Relaxed structures: Zn(0001) on TiO2(101) (anatase structure)

The metal film is strained to fit the substrate, and the learned potential PET-MAD placed it. DFT then relaxed the substrate's upper half and the film's two nearest planes, with the rest of the film rigid.

The strained film alone (40 Zn atoms), relaxed in r2SCAN+rVV10:
40
Lattice="-4.1556 3.5429 0 -8.0713 -7.0857 0 0 0 30.273" pbc="T T F"
Zn -7.164 -4.379 17.444
Zn -9.604 -5.087 17.489
Zn -4.716 -3.673 17.474
Zn -11.678 -3.312 17.481
Zn -9.235 -2.611 17.48
Zn -6.793 -1.901 17.46
Zn -4.34 -1.19 17.507
Zn -1.896 -0.484 17.484
Zn -6.426 0.58 17.495
Zn -3.984 1.287 17.508
Zn -6.532 -5.732 19.86
Zn -8.609 -3.965 19.915
Zn -6.169 -3.255 19.924
Zn -3.723 -2.546 19.95
Zn -8.247 -1.486 19.919
Zn -5.8 -0.772 19.937
Zn -3.353 -0.055 19.907
Zn -0.904 0.648 19.92
Zn -2.984 2.425 19.922
Zn -5.437 1.712 19.95
Zn -9.558 -5.04 22.314
Zn -7.112 -4.332 22.314
Zn -4.667 -3.623 22.314
Zn -11.636 -3.269 22.314
Zn -9.19 -2.56 22.314
Zn -6.745 -1.852 22.314
Zn -4.299 -1.143 22.314
Zn -1.854 -0.434 22.314
Zn -6.377 0.628 22.314
Zn -3.932 1.337 22.314
Zn -8.62 -3.977 24.684
Zn -6.175 -3.269 24.684
Zn -3.729 -2.56 24.684
Zn -10.698 -2.206 24.684
Zn -8.252 -1.497 24.684
Zn -5.807 -0.789 24.684
Zn -3.362 -0.08 24.684
Zn -0.916 0.628 24.684
Zn -5.439 1.691 24.684
Zn -2.994 2.4 24.684

The substrate's slab alone (36 O and 18 Ti atoms), relaxed in r2SCAN+rVV10:
54
Lattice="-4.1556 3.5429 0 -8.0713 -7.0857 0 0 0 30.273" pbc="T T F"
O -8.068 -5.075 5.5
O -6.762 -1.533 5.5
O -5.457 2.01 5.5
O -9.415 -2.567 6.119
O -3.954 -2.567 6.119
O -2.648 0.976 6.119
Ti -9.578 -4.518 6.312
Ti -8.272 -0.976 6.312
Ti -2.812 -0.976 6.312
O -11.418 -3.841 6.901
O -5.957 -3.841 6.901
O -4.652 -0.298 6.901
Ti -6.956 -5.484 6.95
Ti -5.651 -1.941 6.95
Ti -4.346 1.602 6.95
O -8.734 -4.829 7.853
O -7.429 -1.286 7.853
O -1.968 -1.286 7.853
O -6.627 -5.606 8.957
O -5.321 -2.063 8.957
O -4.016 1.48 8.957
Ti -8.311 -4.986 9.723
Ti -7.006 -1.443 9.723
Ti -5.701 2.1 9.723
O -8.007 -3.086 9.87
O -6.702 0.457 9.87
O -1.241 0.457 9.87
O -10.067 -4.338 10.398
O -8.762 -0.796 10.398
O -3.301 -0.796 10.398
Ti -9.799 -2.426 10.512
Ti -4.338 -2.426 10.512
Ti -3.033 1.117 10.512
O -7.286 -5.363 11.332
O -5.981 -1.82 11.332
O -4.675 1.723 11.332
O -9.335 -2.596 12.423
O -3.874 -2.596 12.423
O -2.569 0.947 12.423
Ti -6.919 -5.498 13.365
O -12.084 -3.595 13.384
O -6.623 -3.595 13.384
Ti -5.614 -1.955 13.365
O -5.318 -0.052 13.384
Ti -4.309 1.587 13.365
Ti -8.464 -2.917 13.938
Ti -7.159 0.626 13.938
Ti -1.698 0.626 13.938
O -8.635 -4.866 14.149
O -7.329 -1.323 14.149
O -1.869 -1.323 14.149
O -9.968 -2.363 14.79
O -4.508 -2.363 14.79
O -3.202 1.18 14.79

The strained film alone (40 Zn atoms), relaxed in r2SCAN+rVV10:
40
Lattice="-4.1556 3.5429 0 -8.0713 -7.0857 0 0 0 30.273" pbc="T T F"
Zn -8.294 -6.833 17.019
Zn -10.372 -5.062 17.019
Zn -7.926 -4.353 17.019
Zn -5.481 -3.645 17.019
Zn -10.004 -2.582 17.019
Zn -7.559 -1.873 17.019
Zn -5.113 -1.165 17.019
Zn -2.668 -0.456 17.019
Zn -7.191 0.607 17.019
Zn -4.746 1.315 17.019
Zn -7.298 -5.684 19.471
Zn -9.376 -3.912 19.471
Zn -6.93 -3.204 19.471
Zn -4.485 -2.495 19.471
Zn -2.04 -1.787 19.471
Zn -9.008 -1.432 19.471
Zn -6.563 -0.724 19.471
Zn -4.117 -0.015 19.471
Zn -1.672 0.693 19.471
Zn -3.75 2.465 19.471
Zn -8.255 -6.803 21.855
Zn -10.332 -5.032 21.855
Zn -7.887 -4.323 21.855
Zn -5.441 -3.615 21.855
Zn -9.965 -2.552 21.855
Zn -7.519 -1.843 21.855
Zn -5.074 -1.135 21.855
Zn -2.628 -0.426 21.855
Zn -7.152 0.637 21.855
Zn -4.706 1.345 21.855
Zn -7.317 -5.74 24.225
Zn -9.395 -3.969 24.225
Zn -6.949 -3.26 24.225
Zn -4.504 -2.552 24.225
Zn -9.027 -1.489 24.225
Zn -6.582 -0.78 24.225
Zn -4.136 -0.072 24.225
Zn -1.691 0.637 24.225
Zn -6.214 1.7 24.225
Zn -3.769 2.408 24.225
